Relaxed surfaces of Ba6SrZrB6O18 (R-3)

Miller indices refer to the conventional cell with roughly a = 12.9 Å, c = 9.6 Å. A slab's termination, or an adsorbate's site, needn't be the most stable one. Unless it was free, the lattice is the bulk crystal's, which may come from another functional.

A (10-11) slab (12 B, 12 Ba, 36 O, 2 Sr and 2 Zr atoms), relaxed in r2SCAN+rVV10 with the first 23 atoms held:
64
Lattice="8.0989 0 0 -2.1515 7.8079 0 0 0 29.6437" pbc="T T F"
O 3.547 1.785 12.385
O 7.172 1.571 12.522
B 2.699 0.844 12.899
Ba 4.14 4.379 13.109
B -0.627 2.626 13.413
O 0.677 3.037 13.494
Ba 0.167 5.588 13.741
O 5.691 6.775 13.954
O 6.456 3.227 14.104
O 2.748 0.425 14.202
Ba 5.343 0.589 14.465
O 2.51 5.807 15.179
B 6.045 7.184 15.261
Sr 1.644 2.159 15.625
O 3.609 3.703 15.577
O 7.779 0.614 15.672
B 3.192 4.942 15.989
O -1.373 6.318 16.07
Ba 6.045 3.729 16.785
O 0.541 3.892 17.048
O 4.932 1.091 17.145
O 3.545 5.35 17.295
Ba 0.971 6.538 17.508
O 2.716 3.57 7.507
O 6.479 0.395 8.136
B 2.779 2.464 8.091
Sr 4.006 5.584 8.202
O 6.131 6.662 8.215
B 5.449 7.748 8.697
O 2.829 1.437 8.827
Ba 0.043 6.532 9.64
O 2.593 6.623 9.825
O 7.976 0.396 10.025
Ba 5.387 1.545 10.123
O -0.95 3.867 10.084
O 4.751 4.191 10.199
B 6.042 4.512 10.529
Ba 1.255 2.759 10.882
B 2.713 6.248 11.128
O 6.247 5.574 11.455
O 1.91 5.297 11.694
O 3.661 6.926 11.923
O 1.767 0.207 12.048
Zr 5.675 7.484 11.984
O 2.62 1.293 17.811
B 3.937 1.699 17.852
Ba 5.108 7.741 18.171
B 0.568 3.527 18.368
O 4.239 2.753 18.737
O -0.256 2.576 18.908
O 1.471 4.202 19.211
Zr 3.559 4.68 19.334
O 5.593 5.227 19.435
O 2.92 6.628 19.761
O -0.693 6.79 19.756
B -1.441 5.733 20.222
Ba 2.005 1.606 20.31
B 3.162 7.733 20.625
O 6.559 0.435 20.694
Ba 5.821 2.829 20.999
O 3.33 3.972 21.156
O 4.214 0.418 21.295
O -1.127 5.087 21.39
Ba 1.25 5.701 21.596

A (10-11) slab (24 B, 24 Ba, 72 O, 4 Sr and 4 Zr atoms), relaxed in r2SCAN+rVV10:
128
Lattice="8.0989 0 0 3.7959 15.6157 0 0 0 30.4783" pbc="T T F"
O 7.464 9.083 7.324
O 5.319 4.944 7.903
O 10.224 10.556 8.196
Zr 8.215 10.479 8.259
O 8.668 4.79 8.63
O 7.087 12.138 8.617
Ba 6.878 6.921 8.711
B 4.888 4.146 8.758
O 3.621 12.361 8.88
Ba 4.181 14.771 9.134
B 2.815 11.319 9.165
B 1.406 5.526 9.405
O 2.773 5.628 9.403
B 7.458 13.251 9.389
O 8.745 13.687 9.471
O 4.77 3.272 9.692
Ba 2.51 8.225 9.922
Ba 4.283 0.525 9.981
O 7.994 9.494 10.021
O 6.447 13.909 10.082
O 1.616 1.345 10.225
O 8.835 6.38 10.337
Ba 7.665 3.27 10.384
O 2.712 10.861 10.472
Ba 5.371 11.233 10.601
O 6.668 0.772 11.169
O 4.732 8.72 11.191
B 2.138 1.998 11.315
O 5.743 6.529 11.279
B 8.298 9.97 11.32
Sr 3.71 4.912 11.518
O 3.624 14.377 11.549
O 1.787 3.297 11.643
Sr 9.774 12.807 11.59
O 7.855 11.224 11.658
B 5.394 7.718 11.84
B 11.251 15.597 11.972
O 3.048 1.343 12.145
O 8.911 9.134 12.201
Ba 8.188 6.559 12.752
Ba 6.011 14.41 12.835
O 2.745 6.708 12.966
O 8.622 14.528 13.005
O 7.072 3.904 13.055
O 5.751 7.982 13.204
O 4.967 11.765 13.216
O 7.829 0.403 13.267
Ba 3.165 9.383 13.468
Ba 5.286 1.545 13.596
O 4.752 4.101 13.661
B 6.061 4.491 13.76
O 10.726 11.937 13.756
B 3.921 12.353 13.877
Ba 1.288 2.783 14.148
Ba 7.298 10.559 14.126
B 2.774 6.286 14.266
B 8.684 14.11 14.308
O 6.365 5.499 14.711
O 1.915 5.345 14.77
O 7.839 13.172 14.831
O 4.194 13.418 14.767
O 3.691 6.904 15.151
Zr 5.711 7.432 15.186
O 9.626 14.745 15.152
O 1.749 0.238 15.327
O 7.709 8.013 15.326
Zr 11.624 15.326 15.293
O 9.496 9.586 15.647
O 3.525 1.797 15.709
O 5.043 9.34 15.711
O 7.174 1.643 15.767
B 2.666 0.856 16.213
B 8.651 8.648 16.171
Ba 4.152 4.36 16.33
Ba 10.037 12.199 16.352
B 5.315 10.404 16.602
B 7.478 2.651 16.718
O 6.609 10.821 16.722
O 8.787 3.041 16.817
Ba 8.253 5.597 16.883
Ba 6.071 13.374 17.01
O 5.71 6.739 17.211
O 4.269 10.993 17.262
O 11.584 14.776 17.274
O 6.467 3.238 17.424
O 2.695 0.434 17.512
O 8.713 8.229 17.473
Ba 3.225 8.348 17.643
Ba 5.351 0.583 17.726
O 2.392 5.8 18.333
O 8.424 13.624 18.277
B 6.084 7.161 18.506
B 3.842 15.04 18.638
O 3.653 3.846 18.836
O 9.48 11.534 18.82
O 5.612 8.38 18.93
Sr 7.561 9.951 18.889
Sr 1.73 2.23 18.96
O 7.796 0.613 19.199
B 3.302 5.144 19.163
B 9.037 12.788 19.158
O 6.871 6.37 19.309
O 4.504 14.038 19.288
Ba 3.865 11.525 19.877
O 6.524 11.896 20.007
O 4.704 0.762 20.142
Ba 5.874 3.873 20.094
O 3.825 5.797 20.254
O 2.789 8.849 20.396
Ba 9.256 6.617 20.497
O 9.341 13.264 20.457
Ba 6.726 14.533 20.556
O 8.769 3.87 20.786
O 8.59 9.071 21.007
O 2.667 1.514 21.075
B 4.034 1.616 21.073
B 9.877 9.507 21.089
Ba 5.055 7.986 21.344
B 6.422 11.439 21.313
O 5.615 10.397 21.598
B 8.651 2.996 21.72
Ba 6.661 0.221 21.767
O 4.872 2.352 21.848
O 10.248 10.62 21.861
Zr 9.12 12.278 22.219
O 7.111 12.202 22.282
O 8.22 2.199 22.576
O 9.871 13.675 23.155

A (10-11) slab (18 B, 18 Ba, 54 O, 3 Sr and 3 Zr atoms), relaxed in r2SCAN+rVV10 with the first 41 atoms held:
96
Lattice="8.0989 0 0 -2.1515 7.8079 0 0 0 36.9227" pbc="T T F"
O 5.691 6.775 13.954
O 6.456 3.227 14.104
O 2.748 0.425 14.202
Ba 5.343 0.589 14.465
O 2.51 5.807 15.179
B 6.045 7.184 15.261
Sr 1.644 2.159 15.625
O 3.609 3.703 15.577
O 7.779 0.614 15.672
B 3.192 4.942 15.989
O -1.373 6.318 16.07
Ba 6.045 3.729 16.785
O 0.541 3.892 17.048
O 4.932 1.091 17.145
O 3.545 5.35 17.295
Ba 0.971 6.538 17.508
O 2.612 1.281 17.755
B 3.916 1.691 17.836
Ba 5.096 7.746 18.14
B 0.59 3.473 18.351
O 4.216 2.747 18.728
O -0.259 2.532 18.865
O 1.528 4.098 19.204
Zr 3.542 4.65 19.264
O 5.557 5.203 19.324
O -0.756 6.768 19.664
O 2.869 6.554 19.801
B -1.604 5.828 20.178
Ba 1.989 1.555 20.388
B 3.168 7.61 20.692
O 6.624 0.212 20.773
Ba 6.114 2.763 21.02
O 3.54 3.951 21.233
O 4.304 0.402 21.383
O 6.544 5.409 21.481
Ba 1.04 5.572 21.744
O 0.359 2.983 22.458
B 3.893 4.359 22.54
O 1.457 0.879 22.856
Sr 5.44 7.142 22.904
O 3.476 5.597 22.951
O 2.698 3.559 7.51
O 6.474 0.376 8.133
B 2.769 2.45 8.088
Sr 3.994 5.57 8.203
O 6.123 6.641 8.224
B 5.443 7.729 8.699
O 2.826 1.418 8.817
Ba 0.037 6.52 9.648
O 2.587 6.609 9.833
O 7.967 0.385 10.025
Ba 5.381 1.529 10.112
O -0.958 3.862 10.075
O 4.742 4.176 10.197
B 6.033 4.503 10.523
Ba 1.244 2.75 10.873
B 2.704 6.237 11.138
O 6.233 5.563 11.453
O 1.899 5.287 11.705
O 3.654 6.914 11.931
Zr 5.668 7.475 11.986
O 1.758 0.19 12.053
O 3.522 1.786 12.366
O 7.146 1.569 12.514
B 2.694 0.836 12.895
Ba 4.147 4.339 13.083
B -0.64 2.619 13.402
O 0.67 3.014 13.468
Ba 0.156 5.574 13.773
B 1.062 2.128 23.271
O 4.589 3.5 23.346
Ba 3.872 0.922 24.052
O 6.455 1.061 24.304
O 0.607 6.081 24.411
O 1.445 2.551 24.552
Ba 6.957 3.709 24.739
O -1.698 6.27 25.089
B -0.383 6.685 25.124
Ba 2.974 4.924 25.447
B 6.507 0.711 25.628
O -0.08 7.741 26.007
O 3.54 7.574 26.194
O 7.429 1.394 26.446
Zr 1.408 1.862 26.606
O 3.442 2.405 26.709
O 0.771 3.813 27.02
O 5.258 3.965 27.024
B 4.509 2.91 27.492
Ba 5.798 6.593 27.578
B 1.012 4.916 27.888
O 2.259 5.423 27.963
Ba 3.67 0.009 28.265
O 1.174 1.16 28.425
O -0.088 5.409 28.557
O 4.823 2.263 28.66
Ba 7.195 2.89 28.856
